Relaxed crystal structures

RbF3 (P212121), relaxed in r2SCAN:
{"group": "P2_12_12_1", "cell": {"a": 4.35, "b": 6.976, "c": 9.521}, "sites": [["Rb", "4a", 0.0765, -0.0122, 0.1278], ["F", "4a", 0.0559, 0.5803, 0.0692], ["F", "4a", 0.058, 0.2564, 0.8033], ["F", "4a", 0.1917, 0.5919, 0.6329]]}
